Relaxed structures from a DFT study of C on O's site in SiO2 (P3221)

They can include metastable forms, forms that only their symmetry keeps from distorting, and reference structures, such as a clean host or a free molecule. Many lattices were held, and may come from another functional. Learned potentials proposed many of the starting structures, and made any amorphous part.

A supercell with the defect (1 C, 47 O and 24 Si atoms, charge +2), relaxed in r2SCAN:
72
Lattice="0 -8.5203 -5.416 0 8.5203 -5.416 9.8384 0 -5.416" pbc="T T T"
O 8.539 0.796 -13.93
O 6.594 -0.973 -13.53
O 8.885 3.286 -13.377
Si 7.531 0.105 -12.807
Si 9.444 -4.277 -12.538
O 6.553 1.225 -12.166
O 8.892 5.513 -12.085
O 8.45 -3.18 -11.949
O 8.358 -0.585 -11.592
O 3.081 -0.772 -11.461
O 5.725 3.569 -11.464
Si 6.37 2.192 -10.886
Si 3.625 -2.135 -10.774
Si 8.594 -1.995 -10.838
Si 8.679 6.495 -10.826
O 3.178 2.576 -10.362
O 7.654 -5.906 -10.268
O 7.793 2.495 -10.214
O 5.073 -1.807 -10.148
O 7.652 5.809 -9.787
O 5.419 1.566 -9.724
O 2.664 -2.649 -9.578
O 7.567 -2.349 -9.65
O 5.257 -6.506 -9.509
Si 8.718 -6.257 -9.153
Si 3.977 1.934 -9.091
Si 6.286 6.308 -9.095
Si 6.102 -2.248 -8.991
Si 8.673 1.892 -9.004
Si 1.246 -2.307 -8.887
O 3.216 0.639 -8.519
O 5.584 -3.699 -8.395
O 8.043 0.565 -8.345
O 1.059 4.866 -8.265
O 5.643 5.069 -8.312
O 0.755 -3.645 -8.071
O 3.983 3.065 -7.954
O 6.167 -1.194 -7.763
O 1.387 -1.117 -7.811
O 8.714 3.015 -7.827
O 3.593 -5.521 -7.554
Si 2.36 0.045 -7.273
Si 0.002 4.327 -7.171
Si 4.743 4.292 -7.239
Si 4.785 -4.252 -7.126
Si 7.13 -0.042 -7.143
O 1.701 -7.252 -6.858
O 1.462 1.198 -6.587
O 3.785 -3.175 -6.499
O 6.194 1.105 -6.465
O 3.682 5.275 -6.528
Si 2.377 -5.921 -6.293
O 3.354 -0.563 -6.152
O 5.691 3.69 -6.083
O 8.103 -0.625 -5.982
O 0.743 3.62 -5.925
C 0.622 -5.262 -5.793
Si 3.811 -1.925 -5.434
Si 6.168 2.325 -5.413
Si 1.281 2.213 -5.35
O 0.258 -2.056 -4.831
O 5.282 -1.71 -4.843
O 0.327 -5.927 -4.75
O 2.712 2.46 -4.609
O 0.231 6.702 -4.622
O 2.801 -2.378 -4.267
O 0.305 1.619 -4.201
Si 1.326 -2.28 -3.643
Si 3.766 1.898 -3.56
O 3.508 0.423 -2.987
O 1.282 -1.04 -2.604
Si 2.398 -0.128 -1.921

A supercell with the defect (1 C, 47 O and 24 Si atoms, charge +2), relaxed in HSE06:
72
Lattice="0 -8.5203 -5.416 0 8.5203 -5.416 9.8384 0 -5.416" pbc="T T T"
O 8.576 0.805 -13.911
O 6.619 -0.95 -13.56
O 8.898 3.306 -13.397
Si 7.556 0.104 -12.811
Si 9.449 -4.277 -12.538
O 6.584 1.222 -12.166
O 8.909 5.512 -12.08
O 8.454 -3.199 -11.932
O 8.364 -0.605 -11.601
O 3.08 -0.798 -11.475
O 5.72 3.552 -11.481
Si 6.368 2.185 -10.894
Si 3.62 -2.148 -10.771
Si 8.585 -2.006 -10.833
Si 8.678 6.495 -10.83
O 3.172 2.595 -10.357
O 7.648 -5.935 -10.25
O 7.769 2.51 -10.196
O 5.05 -1.8 -10.124
O 5.403 1.549 -9.755
O 7.636 5.813 -9.81
O 7.543 -2.347 -9.66
O 2.641 -2.657 -9.592
O 5.232 -6.487 -9.518
Si 8.729 -6.257 -9.15
Si 3.982 1.944 -9.1
Si 6.288 6.323 -9.101
Si 6.091 -2.244 -8.985
Si 8.66 1.899 -9.004
Si 1.239 -2.299 -8.889
O 3.215 0.663 -8.516
O 5.576 -3.692 -8.388
O 8.025 0.582 -8.34
O 1.076 4.88 -8.251
O 5.658 5.101 -8.289
O 0.75 -3.626 -8.062
O 4.023 3.076 -7.973
O 6.173 -1.195 -7.76
O 1.4 -1.105 -7.826
O 8.732 3.016 -7.831
O 3.583 -5.519 -7.551
Si 2.369 0.05 -7.279
Si 0.014 4.329 -7.174
Si 4.771 4.293 -7.235
Si 4.78 -4.254 -7.126
Si 7.13 -0.043 -7.14
O 1.716 -7.262 -6.845
O 1.471 1.189 -6.577
O 3.789 -3.181 -6.49
O 3.706 5.251 -6.506
O 6.193 1.087 -6.445
Si 2.381 -5.926 -6.289
O 3.364 -0.571 -6.172
O 5.723 3.675 -6.098
O 8.116 -0.628 -5.997
O 0.741 3.605 -5.936
C 0.628 -5.271 -5.798
Si 3.806 -1.925 -5.439
Si 6.167 2.314 -5.407
Si 1.269 2.203 -5.349
O 0.325 -5.927 -4.764
O 0.238 -2.065 -4.811
O 5.266 -1.708 -4.832
O 2.683 2.454 -4.586
O 0.214 6.71 -4.608
O 2.784 -2.369 -4.285
O 0.276 1.61 -4.22
Si 1.321 -2.273 -3.642
Si 3.752 1.903 -3.554
O 3.515 0.429 -2.978
O 1.287 -1.026 -2.616
Si 2.405 -0.131 -1.922

A supercell with the defect (1 C, 47 O and 24 Si atoms, charge +2), relaxed in PBEsol:
72
Lattice="0 -8.5203 -5.416 0 8.5203 -5.416 9.8384 0 -5.416" pbc="T T T"
O 8.523 0.775 -13.947
O 6.57 -0.998 -13.5
O 8.863 3.272 -13.352
Si 7.518 0.099 -12.802
Si 9.834 4.329 -12.583
Si 9.44 -4.283 -12.529
O 6.532 1.233 -12.176
O 8.884 5.536 -12.107
O 8.431 -3.171 -11.969
O 8.365 -0.565 -11.576
O 3.061 -0.743 -11.43
O 5.728 3.591 -11.449
Si 6.372 2.199 -10.883
Si 3.628 -2.122 -10.775
Si 8.603 -1.994 -10.841
Si 8.691 6.506 -10.824
O 3.184 2.582 -10.364
O 7.662 -5.883 -10.288
O 5.095 -1.79 -10.172
O 7.811 2.506 -10.227
O 7.682 5.799 -9.769
O 5.434 1.562 -9.706
O 2.691 -2.664 -9.561
O 7.591 -2.356 -9.631
O 5.276 -6.522 -9.494
Si 8.704 -6.261 -9.148
Si 3.975 1.925 -9.086
Si 6.294 6.292 -9.098
Si 6.108 -2.247 -8.995
Si 8.678 1.882 -9.007
Si 1.257 -2.319 -8.883
O 3.215 0.61 -8.536
O 5.585 -3.709 -8.412
O 8.044 0.541 -8.362
O 1.064 4.835 -8.277
O 5.64 5.027 -8.347
O 0.765 -3.671 -8.074
O 3.952 3.045 -7.928
O 1.375 -1.134 -7.788
O 8.701 2.996 -7.81
O 6.151 -1.201 -7.749
O 3.596 -5.52 -7.562
Si 2.355 0.043 -7.271
Si 4.725 4.294 -7.244
Si 4.782 -4.246 -7.129
Si 7.125 -0.04 -7.143
O 1.677 -7.236 -6.881
O 1.445 1.217 -6.614
O 3.663 5.309 -6.561
O 3.762 -3.168 -6.511
O 6.18 1.122 -6.486
Si 2.371 -5.906 -6.299
O 3.351 -0.539 -6.127
O 5.669 3.719 -6.06
O 8.103 -0.601 -5.963
O 0.735 3.642 -5.899
C 0.614 -5.265 -5.78
Si 3.817 -1.92 -5.431
Si 1.282 2.217 -5.352
Si 6.162 2.337 -5.417
O 0.285 -2.073 -4.858
O 5.309 -1.708 -4.866
O 0.333 -5.934 -4.735
O 2.73 2.467 -4.629
O 0.261 6.712 -4.636
O 2.831 -2.386 -4.237
O 0.322 1.6 -4.192
Si 1.334 -2.294 -3.641
Si 3.77 1.889 -3.562
O 3.511 0.404 -2.99
O 1.259 -1.05 -2.593
Si 2.384 -0.126 -1.918

A supercell with the defect (1 C, 47 O and 24 Si atoms, charge +2), relaxed in RPBE:
72
Lattice="0 -8.5203 -5.416 0 8.5203 -5.416 9.8384 0 -5.416" pbc="T T T"
O 8.488 0.74 -13.954
O 6.509 -1.024 -13.441
O 8.827 3.238 -13.321
Si 7.476 0.091 -12.783
Si 9.801 4.324 -12.585
Si 9.442 -4.282 -12.539
O 6.489 1.241 -12.173
O 8.84 5.532 -12.111
O 8.443 -3.153 -11.982
O 8.341 -0.544 -11.546
O 3.095 -0.713 -11.413
O 5.73 3.624 -11.43
Si 6.365 2.216 -10.874
Si 3.66 -2.107 -10.775
Si 8.619 -1.985 -10.835
Si 8.703 6.523 -10.827
O 3.179 2.591 -10.351
O 7.66 -5.881 -10.29
O 5.147 -1.788 -10.195
O 7.823 2.518 -10.244
O 5.439 1.575 -9.681
O 7.707 5.838 -9.735
O 7.637 -2.392 -9.607
O 5.283 -6.558 -9.5
O 2.732 -2.657 -9.547
Si 8.685 -6.284 -9.137
Si 3.966 1.921 -9.071
Si 6.287 6.285 -9.086
Si 6.137 -2.262 -8.997
Si 8.687 1.885 -9.018
Si 1.274 -2.324 -8.897
O 3.214 0.585 -8.543
O 5.595 -3.727 -8.422
O 8.063 0.526 -8.388
O 5.64 4.979 -8.384
O 1.021 4.812 -8.306
O 0.772 -3.69 -8.102
O 3.914 3.032 -7.896
O 1.351 -1.141 -7.785
O 8.684 2.996 -7.81
O 6.164 -1.212 -7.747
O 3.588 -5.523 -7.561
Si 2.335 0.043 -7.271
Si 7.14 -0.036 -7.156
Si 4.717 4.29 -7.249
Si 4.779 -4.236 -7.128
O 1.653 -7.25 -6.864
O 1.419 1.239 -6.646
O 3.665 5.334 -6.581
O 3.755 -3.142 -6.53
O 6.178 1.129 -6.516
Si 2.362 -5.92 -6.288
O 3.322 -0.52 -6.098
O 5.663 3.729 -6.051
O 8.131 -0.57 -5.965
O 0.735 3.671 -5.893
C 0.61 -5.266 -5.774
Si 3.813 -1.911 -5.422
Si 1.286 2.234 -5.368
Si 6.16 2.334 -5.427
O 0.318 -2.03 -4.878
O 5.314 -1.694 -4.866
O 0.332 -5.947 -4.726
O 2.75 2.481 -4.66
O 0.303 6.714 -4.68
O 2.845 -2.41 -4.217
O 0.342 1.605 -4.193
Si 1.336 -2.302 -3.638
Si 3.767 1.88 -3.575
O 3.489 0.393 -3.005
O 1.252 -1.082 -2.553
Si 2.38 -0.134 -1.904
